Relaxed structures: F-43m CdSe(100) on P4/nmm PrOI(001)

8 cells of CdSe(100) on 9 of PrOI(001), with [001] along [100]; the film is strained by +0.8% and +0.8% in the plane and −1.0% along its normal. The learned potential PET-MAD placed the film on the substrate, for up to three pairs of terminations. DFT then relaxed up to 6 Å on each side of the interface, with the rest of the substrate held and the rest of the film rigid, and the same atoms of each slab alone.

The interface (64 Cd, 36 I, 36 O, 36 Pr and 64 Se atoms), relaxed in r2SCAN+rVV10:
236
Lattice="12.3139 0 0 0 12.3139 0 0 0 53.76" pbc="T T F"
I 2.054 4.103 6.638
I 6.159 4.103 6.638
I 10.264 4.103 6.638
I 2.054 8.208 6.638
I 6.159 8.208 6.638
I 10.264 8.208 6.638
I 2.054 12.312 6.638
I 6.159 12.312 6.638
I 10.264 12.312 6.638
Pr 0.004 2.047 8.575
Pr 4.108 2.047 8.575
Pr 8.213 2.047 8.575
Pr 0.004 6.152 8.575
Pr 4.108 6.152 8.575
Pr 8.213 6.152 8.575
Pr 0.004 10.256 8.575
Pr 4.108 10.256 8.575
Pr 8.213 10.256 8.575
O 2.055 2.049 9.782
O 6.16 2.049 9.782
O 10.264 2.049 9.782
O 0.004 4.103 9.783
O 4.109 4.103 9.783
O 8.214 4.103 9.783
O 2.055 6.154 9.782
O 6.16 6.154 9.782
O 10.264 6.154 9.782
O 0.004 8.208 9.783
O 4.109 8.208 9.783
O 8.214 8.208 9.783
O 2.055 10.258 9.782
O 6.16 10.258 9.782
O 10.264 10.258 9.782
O 0.004 12.313 9.783
O 4.109 12.313 9.783
O 8.214 12.313 9.783
Pr 2.052 0 11
Pr 6.157 0 11
Pr 10.262 0 11
Pr 2.052 4.105 11
Pr 6.157 4.105 11
Pr 10.262 4.105 11
Pr 2.052 8.209 11
Pr 6.157 8.209 11
Pr 10.262 8.209 11
I 0 2.052 12.879
I 4.105 2.052 12.879
I 8.209 2.052 12.879
I 0 6.157 12.879
I 4.105 6.157 12.879
I 8.209 6.157 12.879
I 0 10.262 12.879
I 4.105 10.262 12.879
I 8.209 10.262 12.879
I 2.052 0 16
I 6.157 0 16
I 10.262 0 16
I 2.052 4.105 16
I 6.157 4.105 16
I 10.262 4.105 16
I 2.052 8.209 16
I 6.157 8.209 16
I 10.262 8.209 16
Pr 0 2.052 17.879
Pr 4.105 2.052 17.879
Pr 8.209 2.052 17.879
Pr 0 6.157 17.879
Pr 4.105 6.157 17.879
Pr 8.209 6.157 17.879
Pr 0 10.262 17.879
Pr 4.105 10.262 17.879
Pr 8.209 10.262 17.879
O 8.209 0 19.047
O 4.104 4.105 19.047
O 0.004 -0.001 19.061
O 2.051 2.05 19.057
O 6.157 2.052 19.052
O 10.263 2.055 19.056
O 8.212 4.107 19.061
O 12.312 4.107 19.066
O 2.049 6.16 19.063
O 6.159 6.16 19.057
O 10.263 6.157 19.074
O 0.002 8.208 19.077
O 4.104 8.213 19.067
O 8.209 8.207 19.061
O 2.054 10.261 19.076
O 6.154 10.259 19.061
O 10.264 10.259 19.054
O 4.102 12.311 19.065
Pr 2.055 0.008 20.246
Pr 6.16 0.004 20.24
Pr 10.256 0.005 20.238
Pr 2.059 4.097 20.24
Pr 6.157 4.101 20.239
Pr 10.256 4.097 20.245
Pr 2.061 8.209 20.244
Pr 6.16 8.209 20.246
Pr 10.251 8.213 20.243
I 8.208 2.035 22.115
I 12.312 2.048 22.138
I 4.109 2.076 22.11
I 4.104 6.134 22.093
I 8.226 10.279 22.093
I 12.287 10.275 22.131
I 0.02 6.152 22.153
I 8.196 6.156 22.167
I 4.12 10.264 22.191
Cd 12.079 5.298 25.439
Cd 12.069 11.327 25.477
Cd 5.89 5.287 25.587
Cd 5.838 11.313 25.565
Se 10.335 0.758 25.657
Se 1.475 3.534 25.682
Se 7.599 3.526 25.719
Se 10.307 6.99 25.743
Se 4.153 0.779 25.76
Se 4.154 7.01 25.831
Se 1.508 9.621 25.788
Se 7.602 9.616 25.802
Cd 12.045 2.157 27.206
Cd 5.897 2.147 27.277
Cd 2.797 5.217 27.3
Cd 8.998 5.219 27.273
Cd 12.044 8.305 27.309
Cd 2.791 11.397 27.326
Cd 8.98 11.398 27.268
Cd 5.897 8.306 27.386
Se 1.236 0.633 28.803
Se 7.429 0.603 28.804
Se 4.366 3.694 28.81
Se 10.536 3.681 28.791
Se 7.451 6.731 28.831
Se 1.263 6.756 28.825
Se 4.349 9.875 28.846
Se 10.514 9.867 28.814
Cd 2.815 2.151 30.319
Cd 8.972 2.151 30.319
Cd 5.893 5.23 30.319
Cd 12.05 5.23 30.319
Cd 2.815 8.309 30.319
Cd 8.972 8.309 30.319
Cd 5.893 11.387 30.319
Cd 12.05 11.387 30.319
Se 4.354 0.612 31.831
Se 10.511 0.612 31.831
Se 1.275 3.691 31.831
Se 7.432 3.691 31.831
Se 4.354 6.769 31.831
Se 10.511 6.769 31.831
Se 1.275 9.848 31.831
Se 7.432 9.848 31.831
Cd 5.893 2.151 33.343
Cd 12.05 2.151 33.343
Cd 2.815 5.23 33.343
Cd 8.972 5.23 33.343
Cd 5.893 8.309 33.343
Cd 12.05 8.309 33.343
Cd 2.815 11.387 33.343
Cd 8.972 11.387 33.343
Se 1.275 0.612 34.855
Se 7.432 0.612 34.855
Se 4.354 3.691 34.855
Se 10.511 3.691 34.855
Se 1.275 6.769 34.855
Se 7.432 6.769 34.855
Se 4.354 9.848 34.855
Se 10.511 9.848 34.855
Cd 2.815 2.151 36.367
Cd 8.972 2.151 36.367
Cd 5.893 5.23 36.367
Cd 12.05 5.23 36.367
Cd 2.815 8.309 36.367
Cd 8.972 8.309 36.367
Cd 5.893 11.387 36.367
Cd 12.05 11.387 36.367
Se 4.354 0.612 37.879
Se 10.511 0.612 37.879
Se 1.275 3.691 37.879
Se 7.432 3.691 37.879
Se 4.354 6.769 37.879
Se 10.511 6.769 37.879
Se 1.275 9.848 37.879
Se 7.432 9.848 37.879
Cd 5.893 2.151 39.391
Cd 12.05 2.151 39.391
Cd 2.815 5.23 39.391
Cd 8.972 5.23 39.391
Cd 5.893 8.309 39.391
Cd 12.05 8.309 39.391
Cd 2.815 11.387 39.391
Cd 8.972 11.387 39.391
Se 1.275 0.612 40.903
Se 7.432 0.612 40.903
Se 4.354 3.691 40.903
Se 10.511 3.691 40.903
Se 1.275 6.769 40.903
Se 7.432 6.769 40.903
Se 4.354 9.848 40.903
Se 10.511 9.848 40.903
Cd 2.815 2.151 42.415
Cd 8.972 2.151 42.415
Cd 5.893 5.23 42.415
Cd 12.05 5.23 42.415
Cd 2.815 8.309 42.415
Cd 8.972 8.309 42.415
Cd 5.893 11.387 42.415
Cd 12.05 11.387 42.415
Se 4.342 0.621 43.915
Se 10.499 0.621 43.915
Se 1.282 3.678 43.916
Se 7.439 3.678 43.916
Se 4.342 6.777 43.915
Se 10.499 6.777 43.915
Se 1.282 9.835 43.916
Se 7.439 9.835 43.916
Cd 2.809 5.231 45.45
Cd 8.966 5.231 45.45
Cd 2.809 11.388 45.45
Cd 8.966 11.388 45.45
Cd 5.889 2.149 45.451
Cd 12.046 2.149 45.451
Cd 5.889 8.306 45.451
Cd 12.046 8.306 45.451
Se 1.084 0.424 46.994
Se 7.241 0.424 46.994
Se 4.544 3.884 46.987
Se 10.701 3.884 46.987
Se 1.084 6.582 46.994
Se 7.241 6.582 46.994
Se 4.544 10.041 46.987
Se 10.701 10.041 46.987
Cd 2.817 2.153 47.095
Cd 8.974 2.153 47.095
Cd 2.817 8.31 47.095
Cd 8.974 8.31 47.095

The strained slab of F-43m CdSe(100) alone (64 Cd and 64 Se atoms), relaxed in r2SCAN+rVV10:
128
Lattice="12.3139 0 0 0 12.3139 0 0 0 34.56" pbc="T T F"
Se 10.321 0.808 6.649
Se 1.465 3.504 6.646
Se 7.621 3.503 6.646
Cd 5.89 5.233 6.555
Cd 12.048 5.234 6.554
Se 1.467 9.658 6.647
Se 7.622 9.66 6.649
Cd 5.889 11.388 6.556
Cd 12.047 11.388 6.555
Se 4.163 0.809 6.651
Se 4.164 6.967 6.653
Se 10.32 6.966 6.651
Cd 5.897 2.155 8.194
Cd 12.053 2.155 8.193
Cd 2.816 5.231 8.192
Cd 8.973 5.231 8.191
Cd 5.896 8.312 8.196
Cd 12.053 8.312 8.195
Cd 2.816 11.387 8.193
Cd 8.973 11.389 8.191
Se 1.268 0.606 9.727
Se 7.425 0.606 9.727
Se 4.364 3.702 9.727
Se 10.52 3.702 9.726
Se 1.268 6.762 9.727
Se 7.425 6.762 9.727
Se 4.363 9.86 9.728
Se 10.52 9.86 9.727
Cd 2.816 2.153 11.23
Cd 8.973 2.153 11.23
Cd 5.894 5.231 11.23
Cd 12.051 5.231 11.23
Cd 2.816 8.31 11.23
Cd 8.973 8.31 11.23
Cd 5.894 11.388 11.23
Cd 12.051 11.388 11.23
Se 4.355 0.614 12.742
Se 10.512 0.614 12.742
Se 1.276 3.692 12.742
Se 7.433 3.692 12.742
Se 4.355 6.771 12.742
Se 10.512 6.771 12.742
Se 1.276 9.849 12.742
Se 7.433 9.849 12.742
Cd 5.894 2.153 14.254
Cd 12.051 2.153 14.254
Cd 2.816 5.231 14.254
Cd 8.973 5.231 14.254
Cd 5.894 8.31 14.254
Cd 12.051 8.31 14.254
Cd 2.816 11.388 14.254
Cd 8.973 11.388 14.254
Se 1.276 0.614 15.765
Se 7.433 0.614 15.765
Se 4.355 3.692 15.765
Se 10.512 3.692 15.765
Se 1.276 6.771 15.765
Se 7.433 6.771 15.765
Se 4.355 9.849 15.765
Se 10.512 9.849 15.765
Cd 2.816 2.153 17.277
Cd 8.973 2.153 17.277
Cd 5.894 5.231 17.277
Cd 12.051 5.231 17.277
Cd 2.816 8.31 17.277
Cd 8.973 8.31 17.277
Cd 5.894 11.388 17.277
Cd 12.051 11.388 17.277
Se 4.355 0.614 18.789
Se 10.512 0.614 18.789
Se 1.276 3.692 18.789
Se 7.433 3.692 18.789
Se 4.355 6.771 18.789
Se 10.512 6.771 18.789
Se 1.276 9.849 18.789
Se 7.433 9.849 18.789
Cd 5.894 2.153 20.301
Cd 12.051 2.153 20.301
Cd 2.816 5.231 20.301
Cd 8.973 5.231 20.301
Cd 5.894 8.31 20.301
Cd 12.051 8.31 20.301
Cd 2.816 11.388 20.301
Cd 8.973 11.388 20.301
Se 1.276 0.614 21.813
Se 7.433 0.614 21.813
Se 4.355 3.692 21.813
Se 10.512 3.692 21.813
Se 1.276 6.771 21.813
Se 7.433 6.771 21.813
Se 4.355 9.849 21.813
Se 10.512 9.849 21.813
Cd 2.816 2.153 23.325
Cd 8.973 2.153 23.325
Cd 5.894 5.231 23.325
Cd 12.051 5.231 23.325
Cd 2.816 8.31 23.325
Cd 8.973 8.31 23.325
Cd 5.894 11.388 23.325
Cd 12.051 11.388 23.325
Se 4.343 0.622 24.826
Se 10.5 0.622 24.826
Se 1.283 3.679 24.827
Se 7.44 3.679 24.827
Se 4.343 6.779 24.826
Se 10.5 6.779 24.826
Se 1.283 9.836 24.827
Se 7.44 9.836 24.827
Cd 5.891 2.15 26.362
Cd 12.047 2.15 26.362
Cd 2.81 5.232 26.36
Cd 8.967 5.232 26.36
Cd 5.891 8.307 26.362
Cd 12.047 8.307 26.362
Cd 2.81 11.389 26.36
Cd 8.967 11.389 26.36
Se 1.085 0.426 27.905
Se 7.242 0.426 27.905
Se 4.545 3.886 27.897
Se 10.702 3.886 27.897
Se 1.085 6.583 27.905
Se 7.242 6.583 27.905
Se 4.545 10.043 27.897
Se 10.702 10.043 27.897
Cd 2.818 2.155 28.006
Cd 8.975 2.155 28.006
Cd 2.818 8.311 28.006
Cd 8.975 8.311 28.006

The interface (64 Cd, 36 I, 36 O, 36 Pr and 64 Se atoms), relaxed in r2SCAN+rVV10:
236
Lattice="12.3139 0 0 0 12.3139 0 0 0 57.6" pbc="T T F"
I 2.054 4.103 7.096
I 6.159 4.103 7.096
I 10.264 4.103 7.096
I 2.054 8.208 7.096
I 6.159 8.208 7.096
I 10.264 8.208 7.096
I 2.054 12.312 7.096
I 6.159 12.312 7.096
I 10.264 12.312 7.096
Pr 0.004 2.047 9.034
Pr 4.108 2.047 9.034
Pr 8.213 2.047 9.034
Pr 0.004 6.152 9.034
Pr 4.108 6.152 9.034
Pr 8.213 6.152 9.034
Pr 0.004 10.256 9.034
Pr 4.108 10.256 9.034
Pr 8.213 10.256 9.034
O 2.055 2.049 10.241
O 6.16 2.049 10.241
O 10.264 2.049 10.241
O 0.004 4.103 10.242
O 4.109 4.103 10.242
O 8.214 4.103 10.242
O 2.055 6.154 10.241
O 6.16 6.154 10.241
O 10.264 6.154 10.241
O 0.004 8.208 10.242
O 4.109 8.208 10.242
O 8.214 8.208 10.242
O 2.055 10.258 10.241
O 6.16 10.258 10.241
O 10.264 10.258 10.241
O 0.004 12.313 10.242
O 4.109 12.313 10.242
O 8.214 12.313 10.242
Pr 2.052 0 11.459
Pr 6.157 0 11.459
Pr 10.262 0 11.459
Pr 2.052 4.105 11.459
Pr 6.157 4.105 11.459
Pr 10.262 4.105 11.459
Pr 2.052 8.209 11.459
Pr 6.157 8.209 11.459
Pr 10.262 8.209 11.459
I 0 2.052 13.338
I 4.105 2.052 13.338
I 8.209 2.052 13.338
I 0 6.157 13.338
I 4.105 6.157 13.338
I 8.209 6.157 13.338
I 0 10.262 13.338
I 4.105 10.262 13.338
I 8.209 10.262 13.338
I 2.052 0 16.459
I 6.157 0 16.459
I 10.262 0 16.459
I 2.052 4.105 16.459
I 6.157 4.105 16.459
I 10.262 4.105 16.459
I 2.052 8.209 16.459
I 6.157 8.209 16.459
I 10.262 8.209 16.459
Pr 0 2.052 18.338
Pr 4.105 2.052 18.338
Pr 8.209 2.052 18.338
Pr 0 6.157 18.338
Pr 4.105 6.157 18.338
Pr 8.209 6.157 18.338
Pr 0 10.262 18.338
Pr 4.105 10.262 18.338
Pr 8.209 10.262 18.338
O 0.003 0.001 19.518
O 4.098 0.001 19.509
O 8.213 0.002 19.499
O 2.05 2.055 19.527
O 6.155 2.058 19.507
O 10.266 2.056 19.52
O 0.001 4.106 19.528
O 4.102 4.107 19.526
O 8.211 4.108 19.525
O 2.051 6.156 19.529
O 6.155 6.155 19.519
O 10.264 6.155 19.523
O 0.002 8.207 19.523
O 4.101 8.206 19.523
O 8.211 8.205 19.515
O 2.05 10.26 19.526
O 6.154 10.257 19.502
O 10.266 10.259 19.513
Pr 2.052 0.001 20.703
Pr 6.156 0.001 20.681
Pr 2.052 4.105 20.713
Pr 6.156 4.105 20.702
Pr 10.263 4.106 20.707
Pr 2.051 8.208 20.709
Pr 6.158 8.208 20.696
Pr 10.262 8.209 20.702
Pr 10.263 12.313 20.692
I 8.194 2.019 22.542
I 8.192 10.286 22.513
I 4.125 2.034 22.583
I 12.307 2.048 22.622
I 4.107 6.159 22.626
I 8.209 6.168 22.611
I 12.31 6.16 22.625
I 4.133 10.278 22.562
I 12.298 10.264 22.605
Se 2.352 3.621 25.72
Se 8.752 3.538 25.789
Se 2.477 9.484 25.772
Se 8.993 9.244 25.916
Cd 1.262 2.371 27.584
Cd 7.508 2.391 27.617
Cd 3.629 4.675 27.588
Cd 3.542 10.799 27.601
Cd 9.809 4.774 27.679
Cd 1.228 8.433 27.66
Cd 7.418 8.496 27.695
Cd 9.785 10.806 27.689
Se 2.453 0.443 29.011
Se 8.61 0.414 29.042
Se 5.534 3.479 29.021
Se 5.515 9.685 29.047
Se 11.698 3.499 29.079
Se 2.478 6.551 29.08
Se 11.73 9.662 29.128
Se 8.586 6.572 29.152
Cd 4.025 1.925 30.574
Cd 10.186 1.925 30.583
Cd 0.925 5.032 30.594
Cd 7.045 4.996 30.6
Cd 4.03 8.085 30.583
Cd 10.194 8.09 30.598
Cd 0.958 11.224 30.595
Cd 7.079 11.19 30.591
Se 5.554 0.403 32.093
Se 11.711 0.403 32.093
Se 2.475 3.482 32.093
Se 8.633 3.482 32.093
Se 5.554 6.56 32.093
Se 11.711 6.56 32.093
Se 2.475 9.639 32.093
Se 8.633 9.639 32.093
Cd 0.936 1.942 33.605
Cd 7.093 1.942 33.605
Cd 4.015 5.021 33.605
Cd 10.172 5.021 33.605
Cd 0.936 8.099 33.605
Cd 7.093 8.099 33.605
Cd 4.015 11.178 33.605
Cd 10.172 11.178 33.605
Se 2.475 0.403 35.117
Se 8.633 0.403 35.117
Se 5.554 3.482 35.117
Se 11.711 3.482 35.117
Se 2.475 6.56 35.117
Se 8.633 6.56 35.117
Se 5.554 9.639 35.117
Se 11.711 9.639 35.117
Cd 4.015 1.942 36.629
Cd 10.172 1.942 36.629
Cd 0.936 5.021 36.629
Cd 7.093 5.021 36.629
Cd 4.015 8.099 36.629
Cd 10.172 8.099 36.629
Cd 0.936 11.178 36.629
Cd 7.093 11.178 36.629
Se 5.554 0.403 38.141
Se 11.711 0.403 38.141
Se 2.475 3.482 38.141
Se 8.633 3.482 38.141
Se 5.554 6.56 38.141
Se 11.711 6.56 38.141
Se 2.475 9.639 38.141
Se 8.633 9.639 38.141
Cd 0.936 1.942 39.653
Cd 7.093 1.942 39.653
Cd 4.015 5.021 39.653
Cd 10.172 5.021 39.653
Cd 0.936 8.099 39.653
Cd 7.093 8.099 39.653
Cd 4.015 11.178 39.653
Cd 10.172 11.178 39.653
Se 2.475 0.403 41.165
Se 8.633 0.403 41.165
Se 5.554 3.482 41.165
Se 11.711 3.482 41.165
Se 2.475 6.56 41.165
Se 8.633 6.56 41.165
Se 5.554 9.639 41.165
Se 11.711 9.639 41.165
Cd 4.015 1.942 42.677
Cd 10.172 1.942 42.677
Cd 0.936 5.021 42.677
Cd 7.093 5.021 42.677
Cd 4.015 8.099 42.677
Cd 10.172 8.099 42.677
Cd 0.936 11.178 42.677
Cd 7.093 11.178 42.677
Se 5.554 0.403 44.189
Se 11.711 0.403 44.189
Se 2.475 3.482 44.189
Se 8.633 3.482 44.189
Se 5.554 6.56 44.189
Se 11.711 6.56 44.189
Se 2.475 9.639 44.189
Se 8.633 9.639 44.189
Cd 0.949 1.961 45.693
Cd 7.106 1.961 45.693
Cd 4 5.004 45.695
Cd 10.157 5.004 45.695
Cd 0.949 8.118 45.693
Cd 7.106 8.118 45.693
Cd 4 11.161 45.695
Cd 10.157 11.161 45.695
Se 2.475 0.407 47.219
Se 8.632 0.407 47.219
Se 5.559 3.483 47.225
Se 11.716 3.483 47.225
Se 2.475 6.564 47.219
Se 8.632 6.564 47.219
Se 5.559 9.64 47.225
Se 11.716 9.64 47.225
Cd 4.391 1.575 48.651
Cd 10.548 1.575 48.651
Cd 0.571 5.402 48.65
Cd 6.728 5.402 48.65
Cd 4.391 7.732 48.651
Cd 10.548 7.732 48.651
Cd 0.571 11.559 48.65
Cd 6.728 11.559 48.65
Se 5.535 0.382 50.526
Se 11.692 0.382 50.526
Se 5.535 6.539 50.526
Se 11.692 6.539 50.526

The strained slab of F-43m CdSe(100) alone (64 Cd and 64 Se atoms), relaxed in r2SCAN+rVV10:
128
Lattice="12.3139 0 0 0 12.3139 0 0 0 38.4" pbc="T T F"
Se 2.473 3.479 6.815
Se 8.629 3.48 6.815
Se 2.474 9.639 6.815
Se 8.63 9.64 6.815
Cd 1.304 2.323 8.688
Cd 7.459 2.325 8.688
Cd 3.63 4.648 8.688
Cd 9.789 4.646 8.688
Cd 1.303 8.484 8.688
Cd 7.462 8.482 8.688
Cd 3.634 10.805 8.687
Cd 9.789 10.807 8.688
Se 2.468 0.405 10.124
Se 8.624 0.407 10.124
Se 5.546 3.485 10.126
Se 11.704 3.484 10.126
Se 2.467 6.564 10.123
Se 8.625 6.563 10.124
Se 5.547 9.642 10.127
Se 11.703 9.643 10.126
Cd 4.021 1.929 11.647
Cd 10.178 1.929 11.647
Cd 0.917 5.037 11.648
Cd 7.074 5.037 11.648
Cd 4.021 8.086 11.647
Cd 10.178 8.086 11.647
Cd 0.917 11.194 11.648
Cd 7.074 11.194 11.648
Se 5.546 0.403 13.154
Se 11.703 0.403 13.154
Se 2.467 3.481 13.154
Se 8.624 3.481 13.154
Se 5.546 6.56 13.154
Se 11.703 6.56 13.154
Se 2.467 9.638 13.154
Se 8.624 9.638 13.154
Cd 0.928 1.942 14.666
Cd 7.085 1.942 14.666
Cd 4.006 5.021 14.666
Cd 10.163 5.021 14.666
Cd 0.928 8.099 14.666
Cd 7.085 8.099 14.666
Cd 4.006 11.177 14.666
Cd 10.163 11.177 14.666
Se 2.467 0.403 16.177
Se 8.624 0.403 16.177
Se 5.546 3.481 16.177
Se 11.703 3.481 16.177
Se 2.467 6.56 16.177
Se 8.624 6.56 16.177
Se 5.546 9.638 16.177
Se 11.703 9.638 16.177
Cd 4.006 1.942 17.689
Cd 10.163 1.942 17.689
Cd 0.928 5.021 17.689
Cd 7.085 5.021 17.689
Cd 4.006 8.099 17.689
Cd 10.163 8.099 17.689
Cd 0.928 11.177 17.689
Cd 7.085 11.177 17.689
Se 5.546 0.403 19.201
Se 11.703 0.403 19.201
Se 2.467 3.481 19.201
Se 8.624 3.481 19.201
Se 5.546 6.56 19.201
Se 11.703 6.56 19.201
Se 2.467 9.638 19.201
Se 8.624 9.638 19.201
Cd 0.928 1.942 20.713
Cd 7.085 1.942 20.713
Cd 4.006 5.021 20.713
Cd 10.163 5.021 20.713
Cd 0.928 8.099 20.713
Cd 7.085 8.099 20.713
Cd 4.006 11.177 20.713
Cd 10.163 11.177 20.713
Se 2.467 0.403 22.225
Se 8.624 0.403 22.225
Se 5.546 3.481 22.225
Se 11.703 3.481 22.225
Se 2.467 6.56 22.225
Se 8.624 6.56 22.225
Se 5.546 9.638 22.225
Se 11.703 9.638 22.225
Cd 4.006 1.942 23.737
Cd 10.163 1.942 23.737
Cd 0.928 5.021 23.737
Cd 7.085 5.021 23.737
Cd 4.006 8.099 23.737
Cd 10.163 8.099 23.737
Cd 0.928 11.177 23.737
Cd 7.085 11.177 23.737
Se 5.546 0.403 25.249
Se 11.703 0.403 25.249
Se 2.467 3.481 25.249
Se 8.624 3.481 25.249
Se 5.546 6.56 25.249
Se 11.703 6.56 25.249
Se 2.467 9.638 25.249
Se 8.624 9.638 25.249
Cd 0.941 1.96 26.753
Cd 7.098 1.96 26.753
Cd 3.992 5.003 26.755
Cd 10.149 5.003 26.755
Cd 0.941 8.117 26.753
Cd 7.098 8.117 26.753
Cd 3.992 11.161 26.755
Cd 10.149 11.161 26.755
Se 2.466 0.407 28.279
Se 8.623 0.407 28.279
Se 5.55 3.483 28.285
Se 11.707 3.483 28.285
Se 2.466 6.564 28.279
Se 8.623 6.564 28.279
Se 5.55 9.64 28.285
Se 11.707 9.64 28.285
Cd 4.383 1.575 29.711
Cd 10.54 1.575 29.711
Cd 0.563 5.402 29.71
Cd 6.72 5.402 29.71
Cd 4.383 7.732 29.711
Cd 10.54 7.732 29.711
Cd 0.563 11.559 29.71
Cd 6.72 11.559 29.71
Se 5.527 0.382 31.586
Se 11.684 0.382 31.586
Se 5.527 6.539 31.586
Se 11.684 6.539 31.586
